Relaxed surfaces of KCa2Ta3O10 (P21)

Miller indices refer to the conventional cell with roughly a = 7.8 Å, b = 5.6 Å, c = 19.0 Å, beta = 95.9°. A slab's termination, or an adsorbate's site, needn't be the most stable one. Unless it was free, the lattice is the bulk crystal's, which may come from another functional.

A (001) slab (8 Ca, 4 K, 40 O and 12 Ta atoms), relaxed in r2SCAN:
64
Lattice="5.5665 0 0 0 7.8082 0 0 0 32.7991" pbc="T T F"
O 1.155 0.176 7.951
O 1.155 3.732 7.951
Ca 2.305 5.858 8.134
O 3.859 4.169 8.305
O 3.859 7.547 8.305
Ca 2.589 1.954 8.683
Ta 5.412 3.926 9.225
Ta 5.413 7.788 9.225
O 5.059 1.954 9.543
O 0.365 5.858 9.573
O 1.615 0.459 10.649
O 1.615 3.449 10.649
O 4.501 4.083 11.14
O 4.501 7.632 11.14
Ca 0.027 1.953 11.947
Ta 2.792 0.024 12.048
Ta 2.793 3.88 12.048
O 2.476 5.857 12.031
Ca 0.038 5.857 12.218
O 3.198 1.953 12.316
O 1.261 0.122 13.379
O 1.262 3.784 13.379
O 4.097 4.113 13.695
O 4.097 7.6 13.695
K 2.759 1.953 14.949
O 5.477 1.952 14.887
O 0.2 5.857 14.892
Ta 5.512 3.909 14.965
K 2.759 5.857 15.031
Ta 5.512 7.803 14.965
O 1.471 0.063 16.336
O 1.47 3.841 16.336
O 4.254 3.967 16.463
O 4.254 7.745 16.463
Ta 2.729 0.005 17.835
K 5.542 1.952 17.769
Ta 2.729 3.899 17.835
O 2.983 1.952 17.907
O 2.694 5.856 17.913
K 5.542 5.856 17.851
O 1.314 0.208 19.104
O 1.314 3.695 19.104
O 4.045 4.025 19.42
O 4.045 7.687 19.42
O 0.415 5.855 20.484
Ca 2.821 1.951 20.581
O 5.26 1.951 20.768
Ta 0.009 3.929 20.751
Ta 0.009 7.785 20.751
Ca 2.81 5.855 20.852
O 1.718 0.177 21.659
O 1.718 3.725 21.659
O 4.398 7.35 22.15
O 4.398 4.359 22.15
O 3.148 1.95 23.226
O 2.276 5.855 23.256
Ta 2.629 0.021 23.574
Ta 2.629 3.882 23.574
Ca 5.372 5.855 24.116
O 1.076 0.261 24.494
O 1.075 3.639 24.494
Ca 5.088 1.95 24.665
O 3.938 4.076 24.848
O 3.939 7.633 24.848

A (100) slab (16 Ca, 8 K, 80 O and 24 Ta atoms), relaxed in r2SCAN with the first 56 atoms held:
128
Lattice="5.5665 0 0 0 19.1053 0 0 0 30.9549" pbc="T T F"
Ta 5.545 14.773 12.023
O 1.294 16.418 12.06
O 3.925 10.569 12.331
O 1.662 13.853 12.331
Ta 2.697 12.003 12.35
Ca 2.77 8.575 12.632
O 1.173 11.019 12.624
O 5.152 7.023 12.829
O 3.153 4.295 13.117
Ca 5.558 4.604 13.06
K 2.732 1.639 13.386
O 5.428 1.689 13.385
O 2.947 17.8 13.687
K 5.519 17.928 13.678
O 5.227 15.031 13.97
Ca 2.789 15.126 13.978
O 3.128 12.493 14.238
Ca 5.263 10.73 14.429
O 1.471 5.989 14.541
O 1.212 8.8 14.45
Ta 5.495 7.489 14.75
O 4.053 8.677 14.792
O 1.257 3.331 15.038
Ta 2.76 4.71 15.016
O 4.391 5.739 15.144
Ta 5.498 1.821 15.333
O 1.417 0.434 15.407
O 4.099 3.147 15.401
O 4.2 0.358 15.548
O 1.316 16.75 15.554
Ta 2.715 18.076 15.622
O 1.608 14.159 15.811
Ta 5.543 15.187 15.939
O 4.04 16.566 15.917
O 1.269 11.22 16.163
Ta 2.711 12.408 16.205
O 4.255 13.908 16.414
Ca 2.48 9.167 16.526
O 3.995 11.097 16.504
O 0.345 7.404 16.717
Ca 0.006 4.771 16.977
O 2.444 4.866 16.985
K 2.736 1.969 17.276
O 0.164 2.098 17.268
O 2.645 18.208 17.57
K 5.516 18.258 17.569
O 0.37 15.602 17.838
Ca 2.774 15.293 17.894
O 2.369 12.875 18.126
O 3.957 8.878 18.331
Ca 5.553 11.322 18.323
O 4.445 6.044 18.624
Ta 5.48 7.894 18.605
O 1.141 9.328 18.624
O 4.077 3.479 18.894
Ta 2.762 5.125 18.932
O 2.689 18.399 7.096
O 1.381 15.651 7.488
O 4.447 15.9 7.512
O 1.121 12.961 7.66
Ta 2.808 16.785 7.815
Ta 5.521 14.338 8.17
O 3.887 13.435 8.48
O 3.833 10.525 8.569
Ta 2.441 11.692 8.61
O 1.207 10.337 8.684
K 2.816 1.374 8.886
Ca 2.345 8.369 9.044
O 0.538 6.636 9.061
O 2.482 4.039 9.264
Ca 0.258 4.212 9.31
O 0.132 1.526 9.439
K 0.042 17.788 9.491
O 2.723 17.073 9.683
O 0.384 14.749 9.941
O 2.29 12.239 10.381
Ca 2.784 14.623 10.392
O 4.053 8.206 10.513
Ca 5.325 10.285 10.508
Ta 5.543 7.057 10.809
O 4.482 5.255 10.862
O 1.188 8.535 10.964
Ta 2.791 4.31 11.093
O 3.913 2.586 11.176
Ta 5.48 1.533 11.281
O 1.542 5.717 11.394
O 4.241 18.934 11.409
O 1.475 0.032 11.49
O 1.108 3.087 11.455
O 4.333 13.362 11.745
O 4.049 16.053 11.734
Ta 2.742 17.758 11.745
Ta 5.526 2.139 19.209
O 1.265 3.844 19.221
O 1.55 6.536 19.21
O 4.258 0.76 19.465
O 1.457 0.963 19.546
O 3.891 16.81 19.499
O 4.325 14.18 19.561
Ta 2.697 18.364 19.674
O 1.13 17.311 19.779
Ta 0.008 15.587 19.861
O 3.971 11.362 19.991
Ta 2.76 12.84 20.146
O 1.699 14.642 20.093
Ca 2.542 9.612 20.447
O 1.27 11.692 20.442
Ca 0.001 5.274 20.563
O 5.074 7.658 20.574
O 3.168 5.148 21.014
O 5.507 2.824 21.272
K 2.825 2.11 21.464
O 2.915 18.371 21.515
Ca 3.042 15.685 21.645
O 5.265 15.858 21.691
Ca 5.129 11.528 21.911
O 3.322 13.261 21.894
K 0.033 18.523 22.069
Ta 5.224 8.205 22.345
O 3.99 9.56 22.271
O 1.05 9.373 22.386
O 1.104 6.462 22.475
Ta 2.737 5.56 22.785
Ta 0.025 3.112 23.139
O 3.904 6.936 23.295
O 1.663 3.998 23.443
O 4.164 4.246 23.467
O 5.472 1.498 23.859

A (11-1) slab (24 Ca, 12 K, 120 O and 36 Ta atoms), relaxed in r2SCAN with the first 106 atoms held:
192
Lattice="9.5892 0 0 4.7802 19.3098 0 0 0 31.0577" pbc="T T F"
O 8.143 5.177 11.937
O 11.906 11.836 11.884
O 7.118 11.534 11.99
Ta 11.18 18.686 12.042
Ca 3.179 5.363 12.193
O 10.595 6.619 12.241
Ca 4.722 11.609 12.185
O 9.342 13.22 12.217
O 10.537 3.913 12.417
O 5.557 6.276 12.364
O 5.763 3.684 12.519
O 3.232 2.455 12.592
Ta 6.339 15.834 12.587
K 7.977 2.354 12.688
Ta 4.819 8.221 12.772
O 5.581 0.954 13.048
O 0.795 1.055 13.018
Ta 11.162 13.064 13.025
O 12.809 18.815 13.122
K 7.958 18.942 13.173
Ta 9.568 5.469 13.311
O 3.972 9.783 13.411
O 8.671 9.543 13.544
O 8.131 16.035 13.454
O 10.542 17.346 13.456
O 5.745 17.618 13.508
Ca 11.174 9.696 13.729
Ca 12.712 15.944 13.728
Ta 4.79 2.602 13.77
O 3.37 13.496 13.84
O 3.558 7.013 14.092
Ca 8.093 11.78 14.235
O 5.581 15.098 14.206
O 8.432 6.674 14.308
O 6.138 8.189 14.272
O 10.547 14.736 14.296
Ta 4.768 19.09 14.282
O 10.583 11.855 14.355
O 5.736 12.131 14.427
O 8.608 4.07 14.538
O 3.906 4.319 14.458
Ca 6.342 5.537 14.472
O 10.912 5.507 14.769
Ta 9.544 16.222 14.841
K 1.569 2.819 14.904
Ta 7.967 8.608 15.001
O 6.236 2.911 15.062
O 8.66 1.352 15.189
O 3.857 1.457 15.182
Ta 4.766 13.48 15.281
K 11.14 19.276 15.412
Ta 3.129 5.881 15.522
O 13.474 17.758 15.534
O 8.615 17.998 15.491
O 6.224 19.246 15.597
Ca 4.908 10.242 15.676
O 9.76 8.495 15.892
O 2.612 9.81 15.933
O 7.356 10.124 15.888
Ca 6.3 16.575 15.935
Ta 7.96 3 16.006
O 13.166 15.114 16.053
O 8.394 15.511 16.235
O 10.897 16.709 16.222
O 8.675 12.636 16.345
O 4.912 5.977 16.399
Ta 3.169 0.176 16.504
O 3.887 12.334 16.452
Ca 11.08 12.409 16.647
Ca 9.537 6.163 16.655
O 7.364 7.419 16.703
O 6.11 14.02 16.679
O 2.326 7.076 16.826
O 7.305 4.713 16.878
O 2.532 4.484 16.98
Ta 12.697 16.634 17.048
K 4.746 3.154 17.149
O 9.59 3.255 17.053
Ta 11.177 9.02 17.233
O 2.35 1.754 17.51
O 7.153 1.855 17.48
Ta 7.931 13.864 17.487
O 4.797 0.305 17.583
K 9.536 0.432 17.634
Ta 6.337 6.269 17.773
O 10.33 10.582 17.872
O 4.9 16.835 17.916
O 7.311 18.145 17.917
O 5.44 10.343 18.006
O 12.103 18.418 17.969
Ta 1.559 3.402 18.232
Ca 7.943 10.496 18.191
Ca 9.481 16.744 18.19
O 9.728 14.296 18.302
O 9.916 7.813 18.553
Ta 6.346 0.58 18.744
O 2.907 8.989 18.733
Ca 4.862 12.58 18.696
O 11.939 15.897 18.667
O 5.201 7.474 18.77
O 7.352 12.655 18.816
O 7.316 15.536 18.758
O 10.264 5.119 18.919
Ca 3.111 6.337 18.933
O 12.094 12.931 18.888
O 5.377 4.87 18.999
O 3.169 4.187 7.466
K 1.436 1.702 7.642
O 8.054 0.903 8.096
K 11.112 16.359 8.249
O 7.458 18.711 8.34
O 9.089 3.488 8.604
Ta 2.92 4.854 9.068
O 4.229 15.654 9.13
O 7.404 13.222 9.214
O 2.441 9.382 9.29
Ta 8.065 2.137 9.383
O 1.679 6.378 9.354
O 11.512 13.906 9.438
Ca 6.48 15.157 9.359
O 8.671 16.381 9.503
Ca 11.322 11.615 9.707
O 7.203 6.266 9.81
Ca 9.247 5.25 9.883
O 6.728 3.477 9.999
Ta 7.922 18.058 9.954
O 2.173 3.493 10.071
O 4.451 5.12 10.127
K 13.905 18.232 10.061
O 9.147 11.295 10.17
K 4.726 1.874 10.281
Ta 11.517 8.094 10.427
Ta 12.997 14.563 10.403
O 4.458 13.072 10.483
O 9.518 1.833 10.595
O 2.371 0.665 10.723
O 7.072 0.709 10.789
Ta 8.055 12.657 10.83
Ta 6.376 5.147 10.967
O 6.599 17.145 11.007
O 11.637 17.195 10.997
O 9.393 18.563 11.076
Ca 8.093 9.536 11.318
O 3.424 7.675 11.448
O 10.358 9.082 11.419
O 7.156 14.499 11.525
Ca 9.769 15.774 11.503
Ta 1.553 2.104 11.562
O 5.863 9.078 11.57
O 4.578 15.577 11.873
O 11.678 14.696 11.973
O 7.649 6.242 19.265
Ta 6.354 17.04 19.259
K 7.839 3.638 19.438
Ta 4.68 9.359 19.368
O 2.951 3.541 19.611
O 5.437 2.029 19.705
O 10.107 2.288 19.668
Ta 11.041 14.175 19.768
Ta 9.64 6.69 19.95
O 10.275 18.347 19.954
O 5.269 18.652 20.017
K 3.114 0.918 20.063
Ca 11.186 10.912 20.112
O 8.711 10.438 20.208
Ca 12.716 17.374 20.167
O 7.64 0.544 20.338
O 3.959 10.847 20.336
Ta 4.775 4.036 20.519
O 5.192 16.083 20.604
O 11.218 6.951 20.729
O 9.939 15.69 20.691
O 7.57 17.575 20.745
Ta 9.443 0.939 20.786
O 10.149 12.893 20.764
O 5.769 9.005 20.908
Ca 7.973 12.587 21.017
O 4.111 5.666 21.063
Ca 6.244 6.657 21.069
O 5.611 12.994 21.178
O 12.44 14.634 21.158
Ta 9.376 17.353 21.296
O 8.502 7.636 21.408
O 6.323 4.248 21.479
Ta 4.668 14.582 21.653
Ta 8.713 9.536 21.805
Ca 5.306 10.847 22.143
O 10.412 9.925 22.193
O 0.328 1.097 22.458
O 7.503 10.737 22.621
O 9.89 17.786 22.908
O 4.867 14.839 23.362

A (012) slab (24 Ca, 12 K, 120 O and 36 Ta atoms), relaxed in r2SCAN with the first 96 atoms held:
192
Lattice="7.8082 0 0 -1.9376 22.0272 0 0 0 31.1273" pbc="T T F"
Ca 3.899 13.336 11.938
Ca 3.902 18.4 12.037
O 4.073 10.912 12.274
O -0.132 11.035 12.265
Ca -0.035 13.357 12.286
Ta 0.003 2.684 12.412
Ta 3.903 2.677 12.418
O 5.855 2.77 12.391
O 6.235 16.318 12.583
O 1.602 16.4 12.564
O 1.951 2.628 12.658
O 3.97 0.729 12.999
O 7.742 0.734 13.018
O 0.015 20.804 13.278
O 3.694 6.616 13.442
Ca 1.972 10.404 13.446
Ta 1.968 20.826 13.372
Ta 5.867 20.828 13.363
O 0.201 6.547 13.464
O 2.125 12.81 13.453
O 5.666 12.996 13.45
O 3.92 20.64 13.532
Ca 5.905 10.091 13.598
O 1.827 18.834 13.741
O 6.018 18.812 13.701
Ca 1.969 5.028 13.881
Ca 5.882 5.235 13.985
O 3.92 17.087 14.093
O 4.044 3.33 14.336
O -0.148 3.375 14.336
Ta 1.945 16.889 14.343
Ta 5.882 16.874 14.337
O 0.205 9.252 14.483
O 3.746 9.34 14.646
K 1.955 1.217 14.813
K 5.858 1.276 14.843
O 0.014 16.88 14.794
O 5.867 7.536 14.863
O 0.004 13.503 15.132
O 2.177 15.192 15.24
Ta 0.032 7.613 15.288
Ta 3.909 7.596 15.295
Ta 1.962 13.098 15.292
Ta 5.838 13.095 15.273
O 5.669 15.208 15.311
O 1.9 21.272 15.355
O 5.937 21.253 15.36
O 1.96 7.14 15.511
O 6.003 11.245 15.613
O 1.797 11.297 15.725
O 3.91 13.132 15.795
K 0.012 19.396 15.78
K 3.916 19.451 15.817
O 4.269 5.546 15.883
O 1.951 3.877 16.032
O -0.364 5.57 15.964
Ta -0.012 3.768 16.337
Ta 3.926 3.755 16.327
O 2.169 17.587 16.304
O 5.679 17.619 16.297
O 0.192 1.694 16.646
O 5.857 3.367 16.556
O 3.701 1.703 16.678
Ca 3.899 10.523 16.741
Ca -0.011 15.394 16.71
Ca 3.902 15.587 16.84
O 4.073 8.099 17.077
O -0.132 8.222 17.068
Ca -0.035 10.544 17.089
Ta 1.965 21.891 17.221
Ta 5.874 21.898 17.215
O 3.917 21.984 17.194
O 6.235 13.505 17.386
O 1.602 13.587 17.367
O 0.013 21.842 17.461
O 2.033 19.943 17.802
O 5.804 19.948 17.821
O 0.015 17.991 18.081
O 3.694 3.803 18.246
Ca 1.972 7.591 18.249
Ta 1.968 18.012 18.175
Ta 5.867 18.015 18.166
O 0.201 3.733 18.267
O 2.125 9.997 18.256
O 5.666 10.183 18.253
O 3.92 17.827 18.335
Ca 5.905 7.277 18.402
O 1.827 16.02 18.544
O 6.018 15.998 18.504
Ca 1.969 2.214 18.684
Ca 5.882 2.422 18.788
O 3.92 14.274 18.896
O 4.044 0.516 19.139
O 7.66 0.562 19.139
Ta 1.945 14.076 19.146
Ta 5.882 14.061 19.14
O 5.95 19.414 7.697
O 5.684 15.051 8.596
O 2.1 15.255 8.637
O 3.796 9.246 8.824
O 0.115 9.192 8.861
Ca 1.973 12.977 8.925
Ca 5.879 12.645 9.144
Ca 1.975 7.954 9.225
Ca 5.861 8.053 9.3
O 3.76 20.054 9.255
Ta 5.804 19.581 9.416
O 0.082 19.981 9.536
O -0.183 6.305 9.605
O 4.062 6.283 9.584
O 0.158 12.052 9.593
O 3.781 12.164 9.795
Ta 1.958 19.676 9.754
K 1.948 4.132 9.865
K 5.87 4.175 9.886
O 5.864 10.481 10.083
Ta 5.832 15.713 10.236
O 5.714 17.921 10.219
Ta 1.945 15.76 10.343
O -0.02 16.219 10.346
Ta 0.018 10.286 10.438
O 2.052 17.992 10.362
Ta 3.916 10.272 10.461
O 0.055 2.1 10.627
O 3.842 2.063 10.64
K 5.89 0.552 10.697
O 1.96 9.989 10.74
K 1.905 0.451 10.845
O 3.901 16.034 10.813
O 5.968 14.02 10.986
O 1.82 14.051 10.997
O 1.951 6.772 11.273
O 4.367 8.425 11.28
O -0.459 8.453 11.349
O 2.15 20.444 11.407
O 5.677 20.397 11.43
Ta -0.033 6.593 11.479
Ta 3.945 6.568 11.464
O 5.854 6.121 11.789
O 0.24 4.52 11.881
O 3.659 4.521 11.894
Ca -0.111 17.925 11.923
O 0.09 6.433 19.422
O 3.863 6.483 19.394
O 0.013 14.058 19.646
K 0.008 20.418 19.71
K 3.924 20.425 19.704
O 5.86 4.461 19.882
Ta 5.833 10.411 20
O 2.264 12.435 20.04
O -0.039 10.674 20.093
O 1.971 4.315 20.212
Ta 0.043 4.709 20.246
Ta 3.893 4.77 20.236
Ta 1.98 10.327 20.199
O 5.651 12.409 20.216
O 1.915 18.513 20.231
O 5.917 18.496 20.217
O 1.919 8.463 20.567
O 5.983 8.578 20.62
K 0.004 16.591 20.627
O 3.979 10.333 20.71
K 3.909 16.701 20.666
O 1.956 0.836 20.917
O -0.13 2.637 20.927
O 4.04 2.646 20.891
Ta -0.023 0.796 21.003
Ta 3.934 0.815 20.997
O 5.715 15.029 21.031
O 2.104 14.997 21.104
O 5.853 0.655 21.243
Ca 3.94 7.725 21.266
Ca 0.047 7.573 21.37
Ca 0.218 12.594 21.833
O 1.881 20.993 21.814
O 5.951 20.984 21.78
O -0.059 5.481 21.892
O 3.984 5.602 21.855
O 1.724 10.912 22.028
Ta 1.949 19.027 22.032
Ta 5.88 18.976 22.027
Ca 3.622 12.324 22.066
O 3.913 19.16 22.2
O 0.011 19.091 22.293
O 5.845 17.254 22.773
Ta 5.831 15.07 22.85
Ta 1.996 15.224 22.916
O 1.979 17.302 22.868
O 5.836 13.232 23.037
O -0.015 15.254 23.078
O 1.964 13.422 23.294
O 3.936 15.313 23.316

A (212) slab (32 Ca, 16 K, 160 O and 48 Ta atoms), relaxed in r2SCAN with the first 103 atoms held:
256
Lattice="13.5982 0 0 -5.5961 20.6136 0 0 0 28.1382" pbc="T T F"
O 0.415 15.002 11.948
O 1.122 4.777 12.017
O 2.057 17.971 11.959
Ca -1.079 6.341 12.052
Ta 2.347 6.473 12.094
Ta 9.125 6.497 12.075
Ca 5.737 6.554 12.14
Ca 1.454 11.102 12.127
O 9.203 13.523 12.144
O 3.599 7.868 12.181
Ca 8.033 10.849 12.228
O -2.082 16.121 12.228
O 8.166 4.635 12.293
K 10.276 3.14 12.396
Ta 0.092 3.192 12.401
K 3.479 3.202 12.419
Ta 6.901 3.195 12.401
O 2.533 13.24 12.407
O 6.594 14.846 12.357
O 5.626 1.613 12.614
O 12.513 1.561 12.702
O 10.383 10.78 12.757
Ca 4.84 12.74 12.793
O 4.651 18.882 12.77
Ta -0.978 20.546 12.759
K 2.401 20.527 12.768
Ta 5.817 20.545 12.768
K -4.401 20.587 12.795
O 6.061 8.889 12.855
O 3.699 10.575 12.983
Ca -2.214 12.863 12.999
O -1.964 18.76 12.959
Ta -3.293 17.219 13.143
Ca 0.075 17.156 13.092
Ta 3.488 17.244 13.123
O 0.878 7.116 13.173
O -1.362 8.708 13.249
Ca 6.867 17.363 13.196
O 10.513 5.891 13.365
O 7.87 6.928 13.493
O 0.114 12.593 13.542
Ta 1.259 14.057 13.503
Ta 8.054 14.058 13.47
O 8.805 16.04 13.507
O 5.741 4.398 13.588
O 3.134 5.571 13.674
O 7.143 12.419 13.693
O -0.912 4.266 13.803
O 2.286 15.876 13.771
O 1.271 2.65 13.863
O 10.158 0.902 14.04
O 7.822 2.595 14.028
O 3.424 0.844 14.143
O 1.186 9.903 14.179
O 0.196 19.881 14.178
O 8.271 9.662 14.34
O -4.487 18.497 14.318
O 6.748 19.802 14.334
O 4.881 16.73 14.464
O 5.374 6.906 14.633
Ta 0.098 8.445 14.609
Ta 6.926 8.45 14.627
O -0.211 15.184 14.618
O 2.521 18.344 14.618
O 9.456 13.764 14.895
O -2.5 16.734 14.906
O 10.162 3.54 14.964
Ca 7.961 5.103 14.999
Ta 11.388 5.236 15.041
Ta 4.568 5.26 15.023
Ca 1.18 5.317 15.087
O -0.959 6.631 15.128
Ca 10.495 9.865 15.074
O 4.645 12.285 15.091
O 3.608 3.398 15.241
Ca 3.476 9.612 15.175
O 6.959 14.883 15.175
K 5.718 1.903 15.343
Ta 2.344 1.958 15.348
Ta 9.133 1.955 15.349
O 2.037 13.609 15.305
K 12.52 1.965 15.367
O -2.024 12.003 15.354
O 7.956 0.324 15.649
O 1.069 0.376 15.561
O 5.826 9.543 15.704
Ca 0.282 11.502 15.74
O 0.093 17.645 15.717
K -2.156 19.29 15.715
Ta 1.259 19.308 15.715
Ta 8.063 19.309 15.706
K 4.639 19.35 15.742
O 1.503 7.652 15.802
O -0.858 9.338 15.93
Ca 6.827 11.626 15.946
O 7.077 17.523 15.907
Ca 9.115 15.919 16.039
O 9.919 5.878 16.12
Ta -1.069 16.007 16.07
Ta 5.748 15.981 16.091
Ca 2.309 16.126 16.143
O 7.679 7.47 16.196
O 5.955 4.654 16.312
K 5.794 0.921 8.002
K 7.933 4.479 8.034
O -1.081 8.652 8.051
O 8.469 1.469 8.208
O 5.683 3.438 8.203
O 12.317 3.613 8.18
O 4.046 11.116 8.167
O 10.212 12.21 8.224
O 3.48 5.189 8.324
O 5.945 6.74 8.309
O 8.686 7.201 8.294
O 1.783 8.66 8.342
O 7.708 9.748 8.479
Ta 2.506 10.399 8.822
K 12.367 1.05 8.938
O -4.675 17.755 8.89
O -2.157 20.361 8.903
Ta 9.212 10.872 8.976
K 1.141 4.323 9.122
O -0.977 6.126 9.109
Ta 0.044 7.754 9.143
Ta 7.137 7.837 9.086
O 1.184 11.61 9.066
O 4.774 15.892 9.142
O 6.37 19.135 9.06
Ca 3.705 7.196 9.154
Ca 10.648 7.641 9.155
Ca 5.848 12.148 9.331
Ca -0.921 12.294 9.275
O 0.191 14.438 9.291
Ta 4.478 4.062 9.374
O -2.466 15.787 9.436
O 2.319 17.283 9.368
O 3.243 2.597 9.459
Ta 11.395 4.309 9.545
O 7.196 14.237 9.452
O 10.152 2.899 9.73
Ca -2.65 18.02 9.752
Ca 4.591 18.014 9.813
Ta 2.404 0.856 9.909
Ta 8.967 1.181 9.899
O 10.468 9.885 9.946
Ca 9.515 14.129 9.875
O 2.466 19.996 9.948
O -4.715 20.344 9.916
O 5.408 8.572 10.142
Ca 2.737 15.001 10.088
Ta 7.8 18.545 10.064
O 8.331 11.835 10.205
Ta 1.277 18.433 10.332
O 1.508 6.984 10.376
Ta 5.936 15.175 10.409
O -0.292 17.306 10.387
O 10.215 5.738 10.464
Ta -0.997 15.229 10.453
O 2.966 10.026 10.583
O 4.723 13.674 10.611
O -0.937 8.265 10.678
O 7.633 7.05 10.802
O -1.902 13.579 10.836
O 6.707 17.031 10.789
O 5.829 3.892 10.942
O 3.796 5.56 10.935
O 1.001 2.239 11.003
O 10.419 0.485 11.09
O 12.369 4.016 11.086
O 7.912 2.034 11.169
O -0.804 10.933 11.32
O 5.789 11.115 11.318
O 0.079 19.79 11.358
O 3.239 0.55 11.511
O -4.192 17.943 11.598
Ta 4.688 9.621 11.693
Ta -2.08 9.666 11.744
O 4.127 16.282 11.687
O 10.064 8.095 11.755
O 7.065 19.487 11.833
Ta 3.503 12.888 16.297
O 1.199 3.168 16.383
Ta -3.319 12.898 16.363
O 3.446 5.809 16.483
O 4.128 14.79 16.473
O 12.216 4.388 16.553
O 2.559 11.295 16.643
O 9.131 11.465 16.577
O 8.076 2.923 16.762
O -2.505 14.895 16.783
O 10.289 1.391 16.982
O 10.157 8.774 17.043
O -0.04 20.251 17.008
O 3.241 1.306 17.113
O 4.475 17.251 17.098
O -4.236 18.375 17.094
O 7.001 19.888 17.301
O 3.659 8.692 17.449
O 2.074 18.7 17.41
O 0.833 5.731 17.556
Ta 9.223 7.237 17.611
Ca -0.908 7.515 17.649
O 8.698 14.051 17.559
O -0.059 15.43 17.624
Ta 2.347 7.266 17.698
Ca 6.012 8.431 17.796
O 4.808 12.637 17.819
Ta 6.802 4.118 17.903
O 6.317 15.381 17.873
O 12.88 1.992 17.977
Ta 0.191 3.925 18.073
Ca 10.566 4.423 18.115
O 0.209 11.279 18.121
O -2.476 12.658 18.147
Ta 11.649 0.635 18.218
Ta 4.7 0.826 18.159
O 8.244 5.287 18.16
O 5.932 2.246 18.327
K 8.109 0.72 18.402
O 6.885 10.761 18.353
O 2.354 16.233 18.441
Ca 3.452 4.453 18.496
O 1.075 8.412 18.483
Ta 3.596 17.993 18.52
O 10.712 6.635 18.557
Ca 9.371 10.193 18.622
O 4.444 19.65 18.585
Ca 2.351 10.261 18.664
O 8.152 8.242 18.786
Ta -4.197 17.973 18.946
Ca 4.301 15 19.016
O 5.617 4.733 19.108
O 3.108 6.473 19.143
Ta 7.849 14.663 19.083
O 1.596 3.431 19.166
Ta 5.673 11.831 19.232
Ta -1.114 11.915 19.187
Ca -2.375 14.888 19.191
O -2.567 17.151 19.232
O -1.157 4.294 19.256
Ta 1.046 15.021 19.28
O 8.125 16.611 19.258
O 2.416 13.764 19.396
O 4.335 -0.002 19.701
O -0.52 13.628 19.841
O 6.473 13.472 19.926
O 11.706 0.582 20.02
O -2.146 10.636 19.957
O 4.382 10.837 19.978
O 4.342 17.117 19.969
O -4.563 19.297 20.089
O 9.263 14.365 20.186
K 0.698 1.35 20.385
O 0.655 16.052 20.675
K -0.74 18.284 20.742
K 6.317 18.701 20.7
